Relaxed structures: Fd-3m MgAl2O4(110) on Fm-3m CsF(110)

1 cell of MgAl2O4(110) on 2 of CsF(110), with [1-10] along [001]; the film is strained by +4.4% and +4.4% in the plane and −2.0% along its normal. The learned potential PET-MAD placed the film on the substrate, for up to three pairs of terminations. DFT then relaxed up to 6 Å on each side of the interface, with the rest of the substrate held and the rest of the film rigid, and the same atoms of each slab alone.

The interface (28 Al, 18 Cs, 18 F, 14 Mg and 56 O atoms), relaxed in r2SCAN+rVV10:
134
Lattice="0 5.9507 0 -8.4155 0 0 0 0 51.2" pbc="T T F"
Cs -4.209 0.001 6.664
Cs -0.002 0.001 6.664
F -8.403 2.971 6.863
F -4.196 2.971 6.863
F -6.319 0.006 8.63
F -2.111 0.006 8.63
Cs -6.299 2.983 8.781
Cs -2.091 2.983 8.781
Cs -4.221 0 10.872
Cs -0.013 0 10.872
F -8.413 2.975 10.93
F -4.205 2.975 10.93
F -6.312 0 13.008
F -2.104 0 13.008
Cs -6.312 2.975 13.008
Cs -2.104 2.975 13.008
Cs -4.208 0 15.112
Cs 0 0 15.112
F -4.208 2.975 15.112
F 0 2.975 15.112
F -6.312 0 17.216
F -2.104 0 17.216
Cs -6.312 2.975 17.216
Cs -2.104 2.975 17.216
Cs -8.41 0.025 19.31
Cs -4.265 0.011 19.279
F -8.346 2.994 19.315
F -4.273 2.983 19.459
F -2.129 0.122 21.319
Cs -1.969 3.09 21.416
F -6.436 5.892 21.438
Cs -6.541 2.945 21.784
Cs -4.238 0.069 23.132
F -4.019 2.888 23.354
Cs -0.132 5.881 23.662
F -0.39 2.787 23.87
O -2.427 4.326 24.949
Al -3.926 3.272 25.083
O -5.872 3.044 25.163
Mg -0.819 3.199 25.82
O -3.723 1.801 26.12
O -8.085 1.506 26.302
O -7.91 4.636 26.335
Mg -2.928 5.83 26.26
Al -6.349 1.787 26.423
Al -6.152 4.388 26.524
O -4.322 4.452 26.484
O -6.111 0.178 27.302
Al -8.243 0.09 27.509
O -1.706 0.058 27.747
O -5.902 2.972 27.704
Al -3.827 3.013 27.694
O -1.921 3.087 27.747
Mg -4.928 0.067 28.987
O -8.288 1.361 29.035
Al -1.785 1.56 29.011
O -3.746 1.699 29.017
Al -1.788 4.522 29.032
O -8.264 4.725 29.035
Mg -7.235 3.031 29.13
O -3.767 4.351 29.065
O -1.684 0.058 30.287
O -1.936 3.035 30.287
Al -8.122 0.058 30.423
Al -3.913 3.033 30.423
O -6.143 0.059 30.558
O -5.892 3.033 30.558
Mg -2.91 0.06 31.819
O -7.974 1.375 31.818
Al -6.018 1.545 31.818
O -4.06 1.716 31.819
Mg -0.709 3.032 31.818
O -4.057 4.353 31.818
Al -6.018 4.521 31.819
O -7.979 4.689 31.818
O -6.144 0.06 33.08
O -5.892 3.033 33.079
Al -8.121 0.058 33.215
Al -3.914 3.033 33.215
O -1.684 0.057 33.35
O -1.935 3.034 33.35
Mg -4.917 0.056 34.611
O -8.265 1.378 34.611
Al -1.811 1.546 34.611
O -3.771 1.713 34.61
Mg -7.118 3.035 34.612
O -3.766 4.351 34.611
Al -1.81 4.521 34.611
O -8.268 4.691 34.611
O -1.684 0.058 35.872
O -1.936 3.035 35.872
Al -8.122 0.058 36.008
Al -3.913 3.033 36.008
O -6.143 0.059 36.142
O -5.892 3.033 36.143
Mg -2.91 0.06 37.404
O -7.974 1.375 37.403
Al -6.018 1.545 37.403
O -4.06 1.716 37.404
Mg -0.709 3.032 37.403
O -4.057 4.353 37.403
Al -6.018 4.521 37.404
O -7.979 4.689 37.403
O -6.144 0.06 38.665
O -5.892 3.033 38.664
Al -8.121 0.058 38.8
Al -3.914 3.033 38.8
O -1.684 0.057 38.935
O -1.935 3.034 38.935
Mg -4.942 0.057 40.21
O -8.276 1.36 40.181
Al -1.767 1.55 40.193
O -3.754 1.695 40.164
Mg -7.207 3.034 40.154
O -3.754 4.371 40.163
Al -1.767 4.516 40.193
O -8.275 4.708 40.181
O -1.673 0.058 41.509
Al -3.87 3.033 41.468
O -1.951 3.034 41.471
O -5.832 3.033 41.55
Al -8.174 0.058 41.768
O -6.072 0.06 41.9
Al -6.115 1.706 42.812
Al -6.115 4.362 42.811
Mg -3.027 0.057 42.862
O -7.902 1.512 42.889
O -4.125 1.654 42.889
O -4.131 4.414 42.885
O -7.901 4.555 42.889
Mg -0.775 3.035 43.228
O -5.771 3.033 44.142
Al -3.934 3.036 44.073
O -2.299 3.045 44.502

The strained slab of Fd-3m MgAl2O4(110) alone (28 Al, 14 Mg and 56 O atoms), relaxed in r2SCAN+rVV10:
98
Lattice="0 5.9507 0 -8.4155 0 0 0 0 33.6" pbc="T T F"
O -2.33 3.044 6.91
O -5.8 3.039 7.265
Al -3.966 3.04 7.332
Mg -0.8 3.04 8.168
Mg -3.058 0.063 8.548
O -7.931 1.515 8.524
O -4.151 1.667 8.527
O -4.153 4.412 8.529
O -7.93 4.564 8.524
Al -6.149 1.714 8.594
Al -6.149 4.365 8.595
O -6.094 0.064 9.51
Al -8.196 0.064 9.645
O -1.703 0.064 9.899
O -5.861 3.039 9.858
Al -3.894 3.039 9.933
O -1.972 3.039 9.941
Mg -4.963 0.063 11.199
O -8.3 1.363 11.227
Al -1.792 1.557 11.217
O -3.777 1.703 11.244
O -3.777 4.374 11.244
Al -1.792 4.521 11.217
O -8.3 4.716 11.227
Mg -7.233 3.039 11.259
O -1.708 0.063 12.475
O -1.96 3.04 12.476
Al -8.146 0.063 12.611
Al -3.937 3.039 12.611
O -6.166 0.064 12.746
O -5.916 3.038 12.746
Mg -2.934 0.065 14.008
O -7.998 1.381 14.007
Al -6.042 1.551 14.007
O -4.084 1.721 14.007
Mg -0.733 3.037 14.007
O -4.081 4.359 14.007
Al -6.042 4.526 14.007
O -8.002 4.694 14.006
O -6.168 0.065 15.268
O -5.916 3.038 15.268
Al -8.145 0.063 15.404
Al -3.938 3.039 15.404
O -1.708 0.063 15.539
O -1.959 3.039 15.539
Mg -4.941 0.062 16.799
O -8.289 1.383 16.799
Al -1.835 1.551 16.8
O -3.795 1.718 16.799
Mg -7.142 3.04 16.8
O -3.79 4.356 16.799
Al -1.834 4.526 16.799
O -8.292 4.697 16.8
O -1.708 0.063 18.06
O -1.96 3.04 18.061
Al -8.146 0.063 18.196
Al -3.937 3.039 18.196
O -6.166 0.064 18.331
O -5.916 3.038 18.331
Mg -2.934 0.065 19.593
O -7.998 1.381 19.592
Al -6.042 1.551 19.592
O -4.084 1.721 19.592
Mg -0.733 3.037 19.592
O -4.081 4.359 19.592
Al -6.042 4.526 19.592
O -8.002 4.694 19.591
O -6.168 0.065 20.853
O -5.916 3.038 20.853
Al -8.145 0.063 20.989
Al -3.938 3.039 20.989
O -1.708 0.063 21.124
O -1.959 3.039 21.124
Mg -7.231 3.039 22.343
Mg -4.966 0.062 22.398
O -8.3 1.365 22.369
Al -1.791 1.555 22.382
O -3.778 1.701 22.352
O -3.778 4.376 22.352
Al -1.79 4.522 22.382
O -8.299 4.713 22.37
O -1.697 0.064 23.698
O -5.856 3.038 23.739
Al -3.894 3.038 23.656
O -1.975 3.039 23.66
Al -8.198 0.064 23.957
O -6.096 0.065 24.088
Al -6.139 1.711 25.001
Al -6.139 4.368 25
Mg -3.051 0.062 25.051
O -7.926 1.517 25.077
O -4.149 1.659 25.077
O -4.155 4.42 25.073
O -7.925 4.561 25.077
Mg -0.799 3.04 25.416
O -5.795 3.038 26.33
Al -3.958 3.041 26.262
O -2.323 3.051 26.69
